Relaxed structures from a DFT study of HfCl4 adsorbed on hydroxylated monoclinic HfO2(-111), with 2.3 terminal OH and 2.3 bridging OH per nm²

They can include metastable forms and reference structures, such as a clean host or a free molecule. Learned potentials proposed many of the starting structures, and made any amorphous part.

A slab (Cl4H12Hf37O78), relaxed in r2SCAN+rVV10 with the first 45 atoms held:
131
Lattice="11.8704 0 0 -4.9449 11.0328 0 0 0 32" pbc="T T F"
H 5.751 0.775 5.004
H 0.148 4.439 5
H 6.411 8.122 5.001
O 6.536 0.742 5.556
O 0.933 4.409 5.553
O 7.196 8.091 5.554
H 7.313 2.317 5.789
H 1.708 5.995 5.787
H -3.897 9.674 5.787
O 7.827 3.063 6.194
O 2.221 6.74 6.193
O -3.384 10.418 6.194
O 10.59 0.437 6.717
O 4.985 4.115 6.717
O -0.62 7.793 6.717
O 4.18 0.523 6.891
O -1.425 4.201 6.891
O 4.84 7.878 6.891
O 1.743 1.992 7.309
Hf 9.5 2.307 7.263
O 8.008 5.67 7.308
Hf 3.895 5.984 7.263
O 2.403 9.348 7.307
Hf -1.71 9.662 7.263
Hf 6.26 0.164 7.485
O 8.253 0.694 7.528
Hf 3.756 2.563 7.468
Hf 0.655 3.841 7.484
O 2.648 4.372 7.528
Hf -1.849 6.241 7.467
Hf 6.92 7.519 7.484
O -2.957 8.05 7.527
Hf 4.416 9.918 7.467
Hf 0.508 0.409 7.787
Hf 6.774 4.087 7.787
Hf 1.168 7.764 7.787
O 5.817 2.115 8.188
O 0.213 5.793 8.187
O 6.478 9.47 8.187
O -0.555 2.245 8.378
O 5.71 5.923 8.378
O 0.104 9.6 8.378
O 8.502 3.201 8.729
O 2.897 6.879 8.728
O -2.708 10.556 8.728
O 3.696 2.763 9.429
O -1.916 6.447 9.434
O 4.369 10.124 9.436
O 6.606 0.142 9.787
O 1.008 3.816 9.788
O 7.289 7.516 9.806
O 0.213 0.288 9.947
O 6.475 3.986 9.938
O 0.862 7.664 9.941
Hf 5.492 1.976 10.29
Hf -0.126 5.66 10.306
Hf 6.157 9.332 10.299
Hf -0.267 2.273 10.541
Hf 6 5.966 10.544
O 4.218 0.415 10.617
O -1.383 4.079 10.605
O 4.887 7.773 10.594
Hf 0.385 9.637 10.583
O 9.63 1.671 10.668
Hf 8.511 3.485 10.75
O 4.027 5.368 10.671
Hf 2.904 7.182 10.74
O -1.593 9.031 10.686
Hf -2.687 10.841 10.753
Hf 8.359 0.122 10.978
Hf 2.757 3.809 10.965
Hf -2.821 7.451 11.017
O 2.425 9.163 11.342
O 1.785 1.776 11.364
O 8.037 5.471 11.373
O 7.229 1.942 11.483
O 1.637 5.641 11.479
O -3.971 9.306 11.571
O 4.553 3.022 11.828
O -1.076 6.637 11.848
O 5.212 10.334 11.862
O -0.279 2.527 12.565
O 5.996 6.26 12.581
O 0.345 9.907 12.616
O 8.797 3.47 12.895
O 3.238 7.202 12.892
O 2.412 3.703 13.048
O -2.365 10.841 12.977
O 3.094 11.028 13.074
O -3.131 7.362 13.16
Hf 1.47 1.697 13.49
Hf 7.731 5.324 13.496
Hf 2.124 9.042 13.465
O -0.008 5.036 13.729
O 5.595 1.422 13.757
Hf 7.597 1.913 13.828
Hf 4.491 3.268 13.78
Hf 1.985 5.631 13.761
O 0.906 7.449 13.821
O 6.306 8.756 13.848
Hf -3.61 9.307 13.781
Hf 5.153 10.572 13.82
Hf -1.105 6.814 13.9
O 0.257 0.097 13.974
Hf -1.274 3.444 14.03
O 6.508 3.773 13.965
Hf 4.999 7.155 14.048
Hf -0.586 10.936 14.149
O 9.687 1.549 14.409
O 4.027 5.268 14.411
O 3.255 1.772 14.477
O 9.484 5.232 14.531
O 3.934 9.011 14.54
O -1.523 8.892 14.646
O 1.133 10.03 15.04
O 0.429 2.709 15.092
O 6.647 6.297 15.103
H 0.919 3.43 15.537
H 1.611 10.651 15.628
O 7.327 1.398 15.749
H 7.148 6.856 15.718
O 1.59 5.296 15.758
O -0.65 6.793 16.013
H 0.165 6.25 16.184
Cl -3.828 8.891 16.299
H 8.062 1.414 16.366
H 2.312 5.352 16.391
Cl 3.804 0.058 16.736
Hf -1.098 8.587 16.795
Cl 1.06 8.639 17.766
Cl -2.096 7.906 18.803

A slab (Cl4H12Hf37O78), relaxed in r2SCAN+rVV10 with the first 45 atoms held:
131
Lattice="11.8704 0 0 -4.9449 11.0328 0 0 0 32" pbc="T T F"
H 5.751 0.775 5.004
H 0.148 4.439 5
H 6.411 8.122 5.001
O 6.536 0.742 5.556
O 0.933 4.409 5.553
O 7.196 8.091 5.554
H 7.313 2.317 5.789
H 1.708 5.995 5.787
H -3.897 9.674 5.787
O 7.827 3.063 6.194
O 2.221 6.74 6.193
O -3.384 10.418 6.194
O 10.59 0.437 6.717
O 4.985 4.115 6.717
O -0.62 7.793 6.717
O 4.18 0.523 6.891
O -1.425 4.201 6.891
O 4.84 7.878 6.891
O 1.743 1.992 7.309
Hf 9.5 2.307 7.263
O 8.008 5.67 7.308
Hf 3.895 5.984 7.263
O 2.403 9.348 7.307
Hf -1.71 9.662 7.263
Hf 6.26 0.164 7.485
O 8.253 0.694 7.528
Hf 3.756 2.563 7.468
Hf 0.655 3.841 7.484
O 2.648 4.372 7.528
Hf -1.849 6.241 7.467
Hf 6.92 7.519 7.484
O -2.957 8.05 7.527
Hf 4.416 9.918 7.467
Hf 0.508 0.409 7.787
Hf 6.774 4.087 7.787
Hf 1.168 7.764 7.787
O 5.817 2.115 8.188
O 0.213 5.793 8.187
O 6.478 9.47 8.187
O -0.555 2.245 8.378
O 5.71 5.923 8.378
O 0.104 9.6 8.378
O 8.502 3.201 8.729
O 2.897 6.879 8.728
O -2.708 10.556 8.728
O 3.701 2.775 9.425
O -1.907 6.462 9.43
O 4.37 10.139 9.436
O 6.612 0.144 9.791
O 1.011 3.813 9.79
O 7.292 7.526 9.798
O 0.211 0.291 9.948
O 6.469 3.985 9.943
O 0.865 7.669 9.944
Hf 5.495 1.975 10.286
Hf -0.122 5.66 10.302
Hf 6.156 9.336 10.294
Hf -0.272 2.277 10.55
Hf 6.004 5.975 10.541
O 4.216 0.409 10.584
O -1.385 4.08 10.574
O 4.877 7.773 10.552
Hf 0.39 9.646 10.589
O 9.629 1.672 10.681
Hf 8.51 3.491 10.741
O 4.041 5.358 10.717
Hf 2.905 7.182 10.741
O -1.58 9.037 10.711
Hf -2.686 10.845 10.757
Hf 8.358 0.124 10.994
Hf 2.754 3.801 10.967
Hf -2.82 7.462 11.009
O 8.046 5.485 11.344
O 2.425 9.163 11.347
O 1.778 1.777 11.367
O 7.228 1.946 11.492
O 1.639 5.641 11.48
O -3.97 9.313 11.57
O 4.501 2.923 11.834
O -1.076 6.625 11.843
O 5.199 10.31 11.863
O -0.275 2.561 12.576
O 6.051 6.388 12.557
O 0.385 9.997 12.636
O 8.849 3.495 12.865
O 3.255 7.207 12.894
O -2.339 10.846 12.985
O 8.039 0.017 13.1
O 2.418 3.712 13.057
O -3.116 7.378 13.145
Hf 1.473 1.699 13.488
Hf 7.76 5.354 13.457
Hf 2.146 9.053 13.467
O 6.461 3.834 13.624
Hf 7.638 2.008 13.804
Hf 4.489 3.278 13.771
O 0.007 5.035 13.757
Hf 1.99 5.639 13.765
O 0.911 7.458 13.791
Hf -3.603 9.316 13.786
Hf 5.157 10.566 13.82
O 0.262 0.104 13.936
Hf -1.093 6.815 13.885
O 6.323 8.762 13.894
O 5.654 1.475 13.988
Hf 5.013 7.161 14.044
Hf -1.278 3.447 14.065
Hf -0.56 10.958 14.188
O 9.704 1.505 14.382
O 4.043 5.269 14.419
O 3.254 1.763 14.479
O 9.507 5.253 14.509
O 3.937 9.001 14.554
O -1.553 8.893 14.661
O 1.171 10.016 15.049
O 0.434 2.697 15.11
O 6.663 6.263 15.075
H 0.928 3.407 15.56
O 7.716 2.756 15.661
O 1.612 5.355 15.772
H 6.695 5.8 15.917
O -0.662 6.822 16.016
H 1.331 9.81 15.988
H 0.161 6.302 16.203
H 8.276 2.353 16.33
Cl -3.835 9.051 16.335
H 2.344 5.401 16.394
Cl 3.829 0.046 16.761
Hf -1.279 8.564 16.787
Cl 0.938 8.706 17.772
Cl -2.21 7.729 18.777

A slab (Cl4H12Hf37O78), relaxed in r2SCAN+rVV10 with the first 45 atoms held:
131
Lattice="11.8704 0 0 -4.9449 11.0328 0 0 0 32" pbc="T T F"
H 5.751 0.775 5.004
H 0.148 4.439 5
H 6.411 8.122 5.001
O 6.536 0.742 5.556
O 0.933 4.409 5.553
O 7.196 8.091 5.554
H 7.313 2.317 5.789
H 1.708 5.995 5.787
H -3.897 9.674 5.787
O 7.827 3.063 6.194
O 2.221 6.74 6.193
O -3.384 10.418 6.194
O 10.59 0.437 6.717
O 4.985 4.115 6.717
O -0.62 7.793 6.717
O 4.18 0.523 6.891
O -1.425 4.201 6.891
O 4.84 7.878 6.891
O 1.743 1.992 7.309
Hf 9.5 2.307 7.263
O 8.008 5.67 7.308
Hf 3.895 5.984 7.263
O 2.403 9.348 7.307
Hf -1.71 9.662 7.263
Hf 6.26 0.164 7.485
O 8.253 0.694 7.528
Hf 3.756 2.563 7.468
Hf 0.655 3.841 7.484
O 2.648 4.372 7.528
Hf -1.849 6.241 7.467
Hf 6.92 7.519 7.484
O -2.957 8.05 7.527
Hf 4.416 9.918 7.467
Hf 0.508 0.409 7.787
Hf 6.774 4.087 7.787
Hf 1.168 7.764 7.787
O 5.817 2.115 8.188
O 0.213 5.793 8.187
O 6.478 9.47 8.187
O -0.555 2.245 8.378
O 5.71 5.923 8.378
O 0.104 9.6 8.378
O 8.502 3.201 8.729
O 2.897 6.879 8.728
O -2.708 10.556 8.728
O 3.688 2.754 9.434
O -1.904 6.451 9.442
O 4.363 10.103 9.425
O 6.604 0.155 9.78
O 1.008 3.817 9.797
O 7.278 7.5 9.8
O 0.206 0.292 9.933
O 6.472 3.982 9.947
O 0.866 7.655 9.943
Hf 5.477 1.978 10.284
Hf -0.113 5.664 10.309
Hf 6.167 9.317 10.293
Hf -0.27 2.266 10.537
O 4.223 0.408 10.644
O 9.615 1.683 10.64
O -1.376 4.09 10.614
Hf 5.99 5.967 10.592
O 4.881 7.769 10.634
Hf 0.389 9.631 10.566
Hf 8.515 3.514 10.734
O 4.013 5.356 10.675
O -1.58 9.028 10.671
Hf 2.907 7.161 10.756
Hf -2.699 10.826 10.757
Hf 8.371 0.115 10.932
Hf 2.745 3.802 10.99
Hf -2.834 7.47 11.013
O 2.448 9.155 11.322
O 1.77 1.759 11.37
O 8.044 5.486 11.356
O 7.222 1.953 11.505
O 1.631 5.639 11.509
O -3.969 9.297 11.509
O 4.545 2.996 11.834
O 5.226 10.376 11.817
O -1.033 6.677 11.88
O -0.314 2.482 12.569
O 5.964 6.21 12.614
O 0.378 9.862 12.597
O 8.801 3.468 12.851
O 8.027 0.002 13.02
O 3.113 7.227 12.993
O -2.391 10.805 12.99
O 2.367 3.649 13.056
O -3.139 7.349 13.133
Hf 1.464 1.673 13.505
Hf 7.664 5.341 13.482
Hf 2.176 9.086 13.453
Hf 7.606 1.937 13.672
O 0.006 5.059 13.748
O 5.627 1.374 13.781
Hf 4.487 3.226 13.784
O 6.262 8.753 13.773
Hf 5.183 10.596 13.769
Hf 2.025 5.564 13.875
Hf -1.179 6.754 13.885
Hf -3.654 9.255 13.886
O 0.249 0.091 14.019
Hf -1.266 3.434 14.029
O 6.53 3.72 14.022
Hf -0.614 10.906 14.087
O 4.08 5.173 14.214
Hf 4.957 7.184 14.23
O 9.594 1.581 14.435
O 0.935 7.478 14.423
O 3.26 1.716 14.5
O 9.476 5.204 14.473
O -1.344 8.815 14.507
O 3.939 9.147 14.475
O 0.403 2.689 15.081
O 6.771 6.368 15.054
O 1.168 10.028 15.052
H 0.938 3.403 15.529
H 7.242 7.018 15.615
H 6.835 0.334 15.722
O 1.783 4.862 15.732
O 7.322 1.204 15.779
O -3.846 8.735 15.785
Hf 0.2 8.602 16.073
H 8.139 1.05 16.268
H 2.465 5.037 16.391
Cl 4.135 7.052 16.524
H -3.162 8.811 16.454
Cl -1.141 6.646 16.676
Cl -1.163 10.66 16.696
Cl 1.422 8.661 18.07

A slab (Cl4H12Hf37O78), relaxed in r2SCAN+rVV10 with the first 45 atoms held:
131
Lattice="11.8704 0 0 -4.9449 11.0328 0 0 0 32" pbc="T T F"
H 5.751 0.775 5.004
H 0.148 4.439 5
H 6.411 8.122 5.001
O 6.536 0.742 5.556
O 0.933 4.409 5.553
O 7.196 8.091 5.554
H 7.313 2.317 5.789
H 1.708 5.995 5.787
H -3.897 9.674 5.787
O 7.827 3.063 6.194
O 2.221 6.74 6.193
O -3.384 10.418 6.194
O 10.59 0.437 6.717
O 4.985 4.115 6.717
O -0.62 7.793 6.717
O 4.18 0.523 6.891
O -1.425 4.201 6.891
O 4.84 7.878 6.891
O 1.743 1.992 7.309
Hf 9.5 2.307 7.263
O 8.008 5.67 7.308
Hf 3.895 5.984 7.263
O 2.403 9.348 7.307
Hf -1.71 9.662 7.263
Hf 6.26 0.164 7.485
O 8.253 0.694 7.528
Hf 3.756 2.563 7.468
Hf 0.655 3.841 7.484
O 2.648 4.372 7.528
Hf -1.849 6.241 7.467
Hf 6.92 7.519 7.484
O -2.957 8.05 7.527
Hf 4.416 9.918 7.467
Hf 0.508 0.409 7.787
Hf 6.774 4.087 7.787
Hf 1.168 7.764 7.787
O 5.817 2.115 8.188
O 0.213 5.793 8.187
O 6.478 9.47 8.187
O -0.555 2.245 8.378
O 5.71 5.923 8.378
O 0.104 9.6 8.378
O 8.502 3.201 8.729
O 2.897 6.879 8.728
O -2.708 10.556 8.728
O 3.696 2.768 9.443
O -1.896 6.43 9.423
O 4.352 10.12 9.437
O 6.612 0.146 9.797
O 1.015 3.822 9.797
O 7.267 7.517 9.782
O 0.202 0.301 9.939
O 6.467 3.974 9.946
O 0.869 7.651 9.935
Hf 5.491 1.987 10.316
Hf -0.095 5.641 10.289
Hf 6.134 9.338 10.287
Hf 0.392 9.629 10.538
O 4.223 0.415 10.614
Hf -0.275 2.285 10.567
O -1.383 4.091 10.627
Hf 5.992 5.958 10.57
O 4.884 7.765 10.62
O -1.598 9.044 10.648
O 9.622 1.673 10.675
Hf 8.508 3.472 10.749
O 4.029 5.354 10.686
Hf -2.698 10.87 10.737
Hf 2.912 7.165 10.76
Hf -2.839 7.476 10.929
Hf 8.348 0.123 11.004
Hf 2.774 3.786 11.012
O 8.064 5.471 11.3
O 1.745 1.798 11.364
O 2.428 9.139 11.362
O 7.234 1.954 11.52
O 1.649 5.622 11.51
O -3.99 9.315 11.515
O -1.03 6.705 11.803
O 4.556 2.989 11.884
O 5.206 10.343 11.858
O -0.324 2.546 12.603
O 6.025 6.221 12.6
O 0.348 9.852 12.567
O -2.42 10.852 12.868
O 8.737 3.531 12.959
O 3.23 7.193 12.958
O -3.177 7.353 13.013
O 2.408 3.622 13.112
O 3.052 11.02 13.081
Hf 7.798 5.4 13.414
Hf 1.412 1.672 13.507
Hf 2.128 9.037 13.513
O 0.016 5.056 13.734
Hf -1.053 6.921 13.75
Hf -3.615 9.29 13.674
O 5.607 1.385 13.774
Hf 2.005 5.576 13.828
O 6.285 8.717 13.839
Hf 5.142 10.566 13.817
Hf 7.616 1.896 13.927
Hf 4.426 3.134 13.894
O 0.255 0.053 14.029
O 0.931 7.431 14.004
Hf -0.605 10.805 14.031
Hf -1.297 3.503 14.109
Hf 4.978 7.168 14.133
O 9.69 1.512 14.33
O 6.508 3.801 14.308
O 4.146 5.168 14.287
O -2.279 5.451 14.434
O -1.622 8.931 14.417
O 3.201 1.56 14.525
O 3.914 9.056 14.542
O 0.393 2.71 15.11
O 6.855 6.297 15.075
O 1.02 10 15.078
H 0.929 3.43 15.534
H 1.573 10.73 15.516
O 7.322 0.999 15.72
O 1.761 4.982 15.726
H 7.526 7.725 15.764
O 8.011 8.59 15.803
H -3.016 8.431 16.245
Cl 8.608 3.605 16.347
Hf 6.31 4.822 16.265
H 2.5 5.002 16.343
H 7.957 1.105 16.432
Cl 4.597 3.141 16.675
Cl 4.554 6.787 16.668
Cl 6.968 5.369 18.46

A slab (H12Hf36O78), relaxed in r2SCAN+rVV10 with the first 45 atoms held:
126
Lattice="11.8704 0 0 -4.9449 11.0328 0 0 0 28" pbc="T T F"
H 5.751 0.775 5.004
H 0.148 4.439 5
H 6.411 8.122 5.001
O 6.536 0.742 5.556
O 0.933 4.409 5.553
O 7.196 8.091 5.554
H 7.313 2.317 5.789
H 1.708 5.995 5.787
H -3.897 9.674 5.787
O 7.827 3.063 6.194
O 2.221 6.74 6.193
O -3.384 10.418 6.194
O 10.59 0.437 6.717
O 4.985 4.115 6.717
O -0.62 7.793 6.717
O 4.18 0.523 6.891
O -1.425 4.201 6.891
O 4.84 7.878 6.891
O 1.743 1.992 7.309
Hf 9.5 2.307 7.263
O 8.008 5.67 7.308
Hf 3.895 5.984 7.263
O 2.403 9.348 7.307
Hf -1.71 9.662 7.263
Hf 6.26 0.164 7.485
O 8.253 0.694 7.528
Hf 3.756 2.563 7.468
Hf 0.655 3.841 7.484
O 2.648 4.372 7.528
Hf -1.849 6.241 7.467
Hf 6.92 7.519 7.484
O -2.957 8.05 7.527
Hf 4.416 9.918 7.467
Hf 0.508 0.409 7.787
Hf 6.774 4.087 7.787
Hf 1.168 7.764 7.787
O 5.817 2.115 8.188
O 0.213 5.793 8.187
O 6.478 9.47 8.187
O -0.555 2.245 8.378
O 5.71 5.923 8.378
O 0.104 9.6 8.378
O 8.502 3.201 8.729
O 2.897 6.879 8.728
O -2.708 10.556 8.728
O 3.704 2.788 9.428
O -1.914 6.449 9.438
O 4.374 10.128 9.444
O 6.621 0.14 9.79
O 1.003 3.837 9.789
O 7.29 7.523 9.813
O 6.469 3.983 9.941
O 0.864 7.662 9.942
O 0.208 0.289 9.951
Hf 5.496 1.985 10.29
Hf -0.14 5.675 10.342
Hf 6.153 9.325 10.288
Hf -0.266 2.288 10.542
Hf 6.007 5.976 10.544
O 4.223 0.421 10.565
O -1.393 4.076 10.596
O 4.876 7.775 10.57
Hf 0.384 9.632 10.556
O 9.633 1.654 10.693
O 4.037 5.372 10.703
O -1.6 9.05 10.701
Hf -2.682 10.886 10.727
Hf 8.511 3.477 10.753
Hf 2.904 7.179 10.753
Hf 8.361 0.105 10.996
Hf 2.752 3.813 10.973
Hf -2.777 7.421 11.044
O 1.768 1.829 11.325
O 8.023 5.458 11.364
O 2.414 9.159 11.362
O 7.227 1.933 11.495
O 1.64 5.637 11.504
O -3.972 9.306 11.561
O 4.532 2.992 11.842
O -1.08 6.633 11.885
O 5.225 10.272 11.914
O -0.275 2.557 12.571
O 6.027 6.368 12.581
O 0.337 9.918 12.589
O -2.386 10.966 12.85
O 8.801 3.471 12.89
O 3.23 7.221 12.915
O 2.424 3.686 13.082
O 3.089 11.027 13.089
O -3.183 7.335 13.179
Hf 1.476 1.733 13.489
Hf 7.749 5.33 13.489
Hf 2.116 9.051 13.498
Hf -3.613 9.353 13.603
O 5.58 1.41 13.759
Hf 7.579 1.922 13.801
Hf 4.485 3.227 13.8
O -0.026 5.079 13.79
Hf 1.956 5.643 13.784
O 6.488 3.775 13.926
O 0.9 7.483 13.88
Hf 5.161 10.589 13.868
O 0.271 0.126 13.978
Hf -1.269 3.48 14.045
Hf -1.135 6.899 14.136
Hf 5.005 7.151 14.07
Hf -0.63 10.856 14.064
O 6.375 8.795 14.18
O 9.671 1.549 14.43
O 4.066 5.28 14.397
O -1.788 9.102 14.508
O 3.251 1.688 14.58
O 9.445 5.207 14.568
O 3.927 9.021 14.552
O 0.425 2.724 15.101
O 6.639 6.24 15.137
O 1.058 10.075 15.09
H 0.927 3.469 15.512
H 1.567 10.807 15.52
O 7.293 1.379 15.737
O 1.718 5.122 15.745
H 7.168 6.742 15.762
O -0.772 6.874 16.046
H 8.073 1.363 16.299
H 2.531 5.073 16.256
H -0.013 6.427 16.435
